Relaxed structures from a DFT study of CH2C(CH)O adsorbed on Si-terminated NiSi2(111)

They can include metastable forms and reference structures, such as a clean host or a free molecule. Learned potentials proposed many of the starting structures, and made any amorphous part.

A slab (C3H3Ni36OSi72), relaxed in rev-vdW-DF2 with the first 54 atoms held:
115
Lattice="11.5344 0 0 -5.7672 9.9891 0 0 0 27.5" pbc="T T F"
Si 0 2.22 6
Si 3.845 2.22 6
Si 7.69 2.22 6
Si -1.922 5.55 6
Si 1.922 5.55 6
Si 5.767 5.55 6
Si -3.845 8.879 6
Si 0 8.879 6
Si 3.845 8.879 6
Ni 1.922 1.11 6.785
Ni 5.767 1.11 6.785
Ni 9.612 1.11 6.785
Ni 0 4.44 6.785
Ni 3.845 4.44 6.785
Ni 7.69 4.44 6.785
Ni -1.922 7.769 6.785
Ni 1.922 7.769 6.785
Ni 5.767 7.769 6.785
Si 0 0 7.57
Si 3.845 0 7.57
Si 7.69 0 7.57
Si -1.922 3.33 7.57
Si 1.922 3.33 7.57
Si 5.767 3.33 7.57
Si -3.845 6.659 7.57
Si 0 6.659 7.57
Si 3.845 6.659 7.57
Si 1.922 1.11 9.139
Si 5.767 1.11 9.139
Si 9.612 1.11 9.139
Si 0 4.44 9.139
Si 3.845 4.44 9.139
Si 7.69 4.44 9.139
Si -1.922 7.769 9.139
Si 1.922 7.769 9.139
Si 5.767 7.769 9.139
Ni 0 0 9.924
Ni 3.845 0 9.924
Ni 7.69 0 9.924
Ni -1.922 3.33 9.924
Ni 1.922 3.33 9.924
Ni 5.767 3.33 9.924
Ni -3.845 6.659 9.924
Ni 0 6.659 9.924
Ni 3.845 6.659 9.924
Si 0 2.22 10.709
Si 3.845 2.22 10.709
Si 7.69 2.22 10.709
Si -1.922 5.55 10.709
Si 1.922 5.55 10.709
Si 5.767 5.55 10.709
Si -3.845 8.879 10.709
Si 0 8.879 10.709
Si 3.845 8.879 10.709
Si -1.902 3.318 12.275
Si 1.961 3.315 12.278
Si 5.795 3.321 12.272
Si -3.823 6.645 12.274
Si 0.032 6.646 12.283
Si 3.893 6.628 12.279
Si -5.736 9.966 12.278
Si -1.891 9.971 12.286
Si 1.948 9.966 12.281
Ni 0.033 2.204 13.045
Ni 7.709 2.212 13.039
Ni -1.907 5.537 13.039
Ni 3.885 8.841 13.04
Ni 3.881 2.211 13.055
Ni 1.974 5.527 13.052
Ni 5.817 5.525 13.11
Ni -3.822 8.859 13.06
Ni 0.029 8.861 13.066
Si 1.963 1.089 13.818
Si 9.634 1.084 13.778
Si 0.03 4.434 13.781
Si 5.8 1.098 13.861
Si 3.887 4.419 13.898
Si 7.746 4.407 13.923
Si 1.957 7.745 13.856
Si -1.9 7.75 13.863
Si 5.806 7.751 13.899
Si 0.052 2.178 15.434
Si 7.729 2.181 15.441
Si -1.875 5.537 15.44
Si 3.877 8.809 15.433
Si 3.915 2.196 15.464
Si 1.993 5.514 15.46
Si 5.858 5.504 15.508
Si 0.044 8.844 15.461
Si -3.807 8.86 15.478
Ni 9.628 1.04 16.023
Ni 0.048 4.437 16.022
Ni 1.991 1.09 16.067
Ni 5.823 1.077 16.162
Ni 3.917 4.41 16.213
Ni -1.886 7.745 16.16
Ni 1.966 7.724 16.166
Ni 5.817 7.744 16.218
Ni 7.81 4.371 16.259
Si 5.84 3.284 16.931
Si -3.779 6.625 16.934
Si 0.033 6.603 16.892
Si 3.887 6.639 16.916
Si -1.887 9.98 16.909
Si 1.991 9.961 16.889
Si 11.496 0.015 16.962
Si -1.735 3.205 16.963
Si 1.921 3.326 16.97
C 0.416 0.883 18.538
O -1.057 2.817 18.497
C 0.163 2.236 18.715
H 1.381 0.554 18.943
C 1.299 3.174 18.871
H 1.031 4.17 19.25
H 2.135 2.738 19.435

A slab (C3H3Ni36OSi72), relaxed in rev-vdW-DF2 with the first 54 atoms held:
115
Lattice="11.5344 0 0 -5.7672 9.9891 0 0 0 27.5" pbc="T T F"
Si 0 2.22 6
Si 3.845 2.22 6
Si 7.69 2.22 6
Si -1.922 5.55 6
Si 1.922 5.55 6
Si 5.767 5.55 6
Si -3.845 8.879 6
Si 0 8.879 6
Si 3.845 8.879 6
Ni 1.922 1.11 6.785
Ni 5.767 1.11 6.785
Ni 9.612 1.11 6.785
Ni 0 4.44 6.785
Ni 3.845 4.44 6.785
Ni 7.69 4.44 6.785
Ni -1.922 7.769 6.785
Ni 1.922 7.769 6.785
Ni 5.767 7.769 6.785
Si 0 0 7.57
Si 3.845 0 7.57
Si 7.69 0 7.57
Si -1.922 3.33 7.57
Si 1.922 3.33 7.57
Si 5.767 3.33 7.57
Si -3.845 6.659 7.57
Si 0 6.659 7.57
Si 3.845 6.659 7.57
Si 1.922 1.11 9.139
Si 5.767 1.11 9.139
Si 9.612 1.11 9.139
Si 0 4.44 9.139
Si 3.845 4.44 9.139
Si 7.69 4.44 9.139
Si -1.922 7.769 9.139
Si 1.922 7.769 9.139
Si 5.767 7.769 9.139
Ni 0 0 9.924
Ni 3.845 0 9.924
Ni 7.69 0 9.924
Ni -1.922 3.33 9.924
Ni 1.922 3.33 9.924
Ni 5.767 3.33 9.924
Ni -3.845 6.659 9.924
Ni 0 6.659 9.924
Ni 3.845 6.659 9.924
Si 0 2.22 10.709
Si 3.845 2.22 10.709
Si 7.69 2.22 10.709
Si -1.922 5.55 10.709
Si 1.922 5.55 10.709
Si 5.767 5.55 10.709
Si -3.845 8.879 10.709
Si 0 8.879 10.709
Si 3.845 8.879 10.709
Si -1.877 3.314 12.281
Si 1.959 3.313 12.27
Si 5.81 3.307 12.271
Si -3.811 6.637 12.277
Si 0.032 6.64 12.282
Si 3.876 6.639 12.273
Si -5.745 9.976 12.258
Si -1.893 9.973 12.275
Si 1.944 9.968 12.281
Ni 3.882 2.202 13.048
Ni 5.803 5.525 13.05
Ni -3.832 8.87 13.034
Ni 0.052 2.192 13.075
Ni 7.742 2.201 13.062
Ni -1.885 5.533 13.091
Ni 1.958 5.53 13.061
Ni 0.018 8.853 13.097
Ni 3.875 8.863 13.052
Si 5.812 1.099 13.842
Si 0.046 4.412 13.85
Si 3.882 4.41 13.841
Si 1.962 7.746 13.839
Si 5.794 7.746 13.827
Si -1.917 7.758 13.837
Si 1.982 1.084 13.88
Si 9.666 1.083 13.858
Si 7.728 4.413 13.862
Si 3.927 2.214 15.428
Si 7.799 2.187 15.442
Si 2.011 5.5 15.446
Si 5.789 5.474 15.414
Si 3.901 8.835 15.432
Si -3.845 8.859 15.387
Si 0.106 2.169 15.46
Si -1.858 5.521 15.478
Si 0.041 8.857 15.486
Ni 5.876 1.115 16.137
Ni 0.079 4.396 16.147
Ni 1.973 7.736 16.135
Ni 5.811 7.691 16.126
Ni -1.955 7.786 16.104
Ni 2.052 1.055 16.211
Ni 9.722 1.058 16.17
Ni 3.905 4.394 16.169
Ni 7.761 4.395 16.183
Si -1.836 3.283 16.904
Si 1.993 3.285 16.915
Si 5.836 3.301 16.901
Si 7.69 6.545 16.914
Si 0.071 6.618 16.88
Si 3.892 6.624 16.896
Si -5.671 9.92 16.898
Si 2.008 9.953 16.897
Si 4.038 0.03 16.983
C -2.936 7.683 18.064
H -3.587 8.557 18.228
C -1.613 7.972 18.431
O -1.31 9.307 18.552
C -0.52 6.995 18.688
H -0.896 6.074 19.153
H 0.287 7.438 19.285

A slab (C3H3Ni36OSi72), relaxed in rev-vdW-DF2 with the first 54 atoms held:
115
Lattice="11.5344 0 0 -5.7672 9.9891 0 0 0 27.5" pbc="T T F"
Si 0 2.22 6
Si 3.845 2.22 6
Si 7.69 2.22 6
Si -1.922 5.55 6
Si 1.922 5.55 6
Si 5.767 5.55 6
Si -3.845 8.879 6
Si 0 8.879 6
Si 3.845 8.879 6
Ni 1.922 1.11 6.785
Ni 5.767 1.11 6.785
Ni 9.612 1.11 6.785
Ni 0 4.44 6.785
Ni 3.845 4.44 6.785
Ni 7.69 4.44 6.785
Ni -1.922 7.769 6.785
Ni 1.922 7.769 6.785
Ni 5.767 7.769 6.785
Si 0 0 7.57
Si 3.845 0 7.57
Si 7.69 0 7.57
Si -1.922 3.33 7.57
Si 1.922 3.33 7.57
Si 5.767 3.33 7.57
Si -3.845 6.659 7.57
Si 0 6.659 7.57
Si 3.845 6.659 7.57
Si 1.922 1.11 9.139
Si 5.767 1.11 9.139
Si 9.612 1.11 9.139
Si 0 4.44 9.139
Si 3.845 4.44 9.139
Si 7.69 4.44 9.139
Si -1.922 7.769 9.139
Si 1.922 7.769 9.139
Si 5.767 7.769 9.139
Ni 0 0 9.924
Ni 3.845 0 9.924
Ni 7.69 0 9.924
Ni -1.922 3.33 9.924
Ni 1.922 3.33 9.924
Ni 5.767 3.33 9.924
Ni -3.845 6.659 9.924
Ni 0 6.659 9.924
Ni 3.845 6.659 9.924
Si 0 2.22 10.709
Si 3.845 2.22 10.709
Si 7.69 2.22 10.709
Si -1.922 5.55 10.709
Si 1.922 5.55 10.709
Si 5.767 5.55 10.709
Si -3.845 8.879 10.709
Si 0 8.879 10.709
Si 3.845 8.879 10.709
Si -1.895 3.315 12.277
Si 1.954 3.308 12.282
Si 5.804 3.304 12.27
Si -3.826 6.649 12.264
Si 0.031 6.643 12.277
Si 3.88 6.62 12.277
Si -5.736 9.98 12.28
Si -1.888 9.973 12.272
Si 1.967 9.964 12.272
Ni -1.913 5.546 13.037
Ni 3.891 8.832 13.048
Ni 0.043 8.864 13.049
Ni 0.028 2.215 13.097
Ni 3.882 2.2 13.054
Ni 7.73 2.196 13.057
Ni 1.95 5.523 13.084
Ni 5.812 5.513 13.079
Ni -3.815 8.869 13.061
Si 5.806 1.095 13.842
Si 9.646 1.063 13.824
Si 0.007 4.438 13.829
Si 1.967 7.746 13.846
Si -1.887 7.763 13.83
Si 1.964 1.098 13.857
Si 3.884 4.408 13.863
Si 7.737 4.402 13.879
Si 5.819 7.732 13.856
Si 3.933 2.169 15.44
Si 7.744 2.151 15.442
Si -1.911 5.569 15.398
Si 3.938 8.789 15.423
Si -3.776 8.864 15.445
Si 0.081 8.903 15.412
Si 0.028 2.196 15.491
Si 1.973 5.507 15.463
Si 5.855 5.476 15.466
Ni 9.665 0.987 16.106
Ni -0.044 4.458 16.089
Ni -1.825 7.781 16.133
Ni 1.977 1.109 16.159
Ni 5.836 1.085 16.17
Ni 3.903 4.386 16.172
Ni 7.795 4.361 16.208
Ni 2.007 7.727 16.159
Ni 5.873 7.692 16.169
Si 1.963 3.319 16.905
Si 5.833 3.291 16.922
Si -3.73 6.61 16.908
Si 3.925 6.609 16.896
Si 0.118 6.712 16.881
Si -5.694 9.923 16.893
Si 1.984 9.935 16.891
Si -1.868 9.977 16.902
Si 9.66 3.128 16.975
C -0.327 5.371 18.084
H -1.401 5.517 18.291
O 1.35 3.626 18.492
C 0.063 4.088 18.465
C -1.054 3.133 18.771
H -0.699 2.13 19.038
H -1.747 3.51 19.535

A slab (C3H3Ni36OSi72), relaxed in rev-vdW-DF2 with the first 54 atoms held:
115
Lattice="11.5344 0 0 -5.7672 9.9891 0 0 0 27.5" pbc="T T F"
Si 0 2.22 6
Si 3.845 2.22 6
Si 7.69 2.22 6
Si -1.922 5.55 6
Si 1.922 5.55 6
Si 5.767 5.55 6
Si -3.845 8.879 6
Si 0 8.879 6
Si 3.845 8.879 6
Ni 1.922 1.11 6.785
Ni 5.767 1.11 6.785
Ni 9.612 1.11 6.785
Ni 0 4.44 6.785
Ni 3.845 4.44 6.785
Ni 7.69 4.44 6.785
Ni -1.922 7.769 6.785
Ni 1.922 7.769 6.785
Ni 5.767 7.769 6.785
Si 0 0 7.57
Si 3.845 0 7.57
Si 7.69 0 7.57
Si -1.922 3.33 7.57
Si 1.922 3.33 7.57
Si 5.767 3.33 7.57
Si -3.845 6.659 7.57
Si 0 6.659 7.57
Si 3.845 6.659 7.57
Si 1.922 1.11 9.139
Si 5.767 1.11 9.139
Si 9.612 1.11 9.139
Si 0 4.44 9.139
Si 3.845 4.44 9.139
Si 7.69 4.44 9.139
Si -1.922 7.769 9.139
Si 1.922 7.769 9.139
Si 5.767 7.769 9.139
Ni 0 0 9.924
Ni 3.845 0 9.924
Ni 7.69 0 9.924
Ni -1.922 3.33 9.924
Ni 1.922 3.33 9.924
Ni 5.767 3.33 9.924
Ni -3.845 6.659 9.924
Ni 0 6.659 9.924
Ni 3.845 6.659 9.924
Si 0 2.22 10.709
Si 3.845 2.22 10.709
Si 7.69 2.22 10.709
Si -1.922 5.55 10.709
Si 1.922 5.55 10.709
Si 5.767 5.55 10.709
Si -3.845 8.879 10.709
Si 0 8.879 10.709
Si 3.845 8.879 10.709
Si -1.88 3.314 12.27
Si 1.964 3.31 12.283
Si 5.794 3.312 12.274
Si -3.815 6.647 12.273
Si 0.033 6.649 12.281
Si 3.853 6.629 12.269
Si -5.732 9.965 12.273
Si -1.889 9.973 12.283
Si 1.947 9.965 12.276
Ni 0.044 2.202 13.049
Ni 7.724 2.2 13.047
Ni -1.883 5.529 13.042
Ni 5.782 5.54 13.031
Ni 3.87 8.84 13.037
Ni 3.897 2.2 13.091
Ni 1.937 5.519 13.102
Ni -3.811 8.861 13.065
Ni 0.037 8.875 13.084
Si 9.653 1.077 13.779
Si 7.717 4.432 13.785
Si -1.885 7.742 13.849
Si 5.798 7.753 13.841
Si 1.966 1.092 13.865
Si 5.811 1.089 13.907
Si 0.009 4.402 13.908
Si 3.875 4.419 13.881
Si 1.954 7.745 13.887
Si 0.066 2.176 15.442
Si 7.756 2.198 15.399
Si -1.89 5.515 15.441
Si 5.786 5.582 15.394
Si 3.905 8.808 15.419
Si 3.93 2.186 15.498
Si 1.934 5.486 15.494
Si 0.045 8.848 15.489
Si -3.788 8.857 15.453
Ni 9.678 1.042 16.029
Ni 7.693 4.436 16.051
Ni -1.871 7.726 16.146
Ni 1.995 1.091 16.169
Ni 5.886 1.082 16.229
Ni -0.024 4.362 16.239
Ni 3.891 4.417 16.196
Ni 1.971 7.708 16.202
Ni 5.824 7.757 16.16
Si 9.508 3.203 16.948
Si 1.953 3.301 16.934
Si 5.832 3.411 16.94
Si -3.807 6.604 16.881
Si 0.031 6.605 16.918
Si 3.913 6.632 16.922
Si -1.886 9.922 16.934
Si 2.036 9.907 16.93
Si -5.729 9.976 16.88
C 6.244 2.11 18.18
O 7.962 0.503 18.585
C 7.595 1.806 18.599
H 5.46 1.597 18.748
C 8.655 2.752 18.82
H 8.339 3.735 19.187
H 9.501 2.322 19.37

A slab (C3H3Ni36OSi72), relaxed in rev-vdW-DF2 with the first 54 atoms held:
115
Lattice="11.5344 0 0 -5.7672 9.9891 0 0 0 27.5" pbc="T T F"
Si 0 2.22 6
Si 3.845 2.22 6
Si 7.69 2.22 6
Si -1.922 5.55 6
Si 1.922 5.55 6
Si 5.767 5.55 6
Si -3.845 8.879 6
Si 0 8.879 6
Si 3.845 8.879 6
Ni 1.922 1.11 6.785
Ni 5.767 1.11 6.785
Ni 9.612 1.11 6.785
Ni 0 4.44 6.785
Ni 3.845 4.44 6.785
Ni 7.69 4.44 6.785
Ni -1.922 7.769 6.785
Ni 1.922 7.769 6.785
Ni 5.767 7.769 6.785
Si 0 0 7.57
Si 3.845 0 7.57
Si 7.69 0 7.57
Si -1.922 3.33 7.57
Si 1.922 3.33 7.57
Si 5.767 3.33 7.57
Si -3.845 6.659 7.57
Si 0 6.659 7.57
Si 3.845 6.659 7.57
Si 1.922 1.11 9.139
Si 5.767 1.11 9.139
Si 9.612 1.11 9.139
Si 0 4.44 9.139
Si 3.845 4.44 9.139
Si 7.69 4.44 9.139
Si -1.922 7.769 9.139
Si 1.922 7.769 9.139
Si 5.767 7.769 9.139
Ni 0 0 9.924
Ni 3.845 0 9.924
Ni 7.69 0 9.924
Ni -1.922 3.33 9.924
Ni 1.922 3.33 9.924
Ni 5.767 3.33 9.924
Ni -3.845 6.659 9.924
Ni 0 6.659 9.924
Ni 3.845 6.659 9.924
Si 0 2.22 10.709
Si 3.845 2.22 10.709
Si 7.69 2.22 10.709
Si -1.922 5.55 10.709
Si 1.922 5.55 10.709
Si 5.767 5.55 10.709
Si -3.845 8.879 10.709
Si 0 8.879 10.709
Si 3.845 8.879 10.709
Si -1.891 3.314 12.274
Si 1.956 3.318 12.279
Si 5.798 3.31 12.273
Si -3.819 6.634 12.269
Si 0.034 6.643 12.276
Si 3.878 6.643 12.278
Si -5.733 9.976 12.275
Si -1.892 9.97 12.273
Si 1.959 9.972 12.269
Ni 0.032 2.21 13.069
Ni 3.881 2.2 13.057
Ni 7.725 2.199 13.053
Ni -1.895 5.534 13.056
Ni 1.958 5.537 13.068
Ni 5.799 5.522 13.074
Ni -3.813 8.847 13.056
Ni 0.037 8.865 13.051
Ni 3.885 8.867 13.068
Si 1.959 1.085 13.823
Si 5.804 1.091 13.851
Si 9.65 1.095 13.864
Si 0.035 4.433 13.861
Si 3.875 4.412 13.87
Si 7.727 4.414 13.861
Si -1.882 7.749 13.851
Si 5.802 7.741 13.864
Si 1.961 7.757 13.855
Si 0.054 2.213 15.446
Si 7.712 2.16 15.427
Si -1.882 5.524 15.426
Si -3.792 8.83 15.436
Si 0.058 8.852 15.424
Si 3.915 2.174 15.452
Si 1.992 5.543 15.462
Si 5.836 5.491 15.461
Si 3.927 8.867 15.454
Ni 1.978 1.067 16.098
Ni 5.814 1.057 16.163
Ni 9.682 1.105 16.179
Ni 3.893 4.385 16.176
Ni 7.774 4.367 16.17
Ni 0.063 4.483 16.154
Ni -1.866 7.733 16.159
Ni 5.831 7.718 16.172
Ni 2.006 7.77 16.16
Si 1.938 3.273 16.906
Si 5.83 3.285 16.917
Si -3.781 6.599 16.913
Si 3.904 6.61 16.894
Si 0.078 6.69 16.903
Si -5.698 9.957 16.903
Si -1.889 9.96 16.882
Si 1.993 9.984 16.893
Si -1.831 3.279 16.98
C -0.657 4.221 18.104
O 1.516 3.168 18.53
H -1.246 5.044 18.544
C 0.384 3.764 19.047
C 0.298 3.919 20.382
H -0.584 4.376 20.825
H 1.098 3.575 21.034
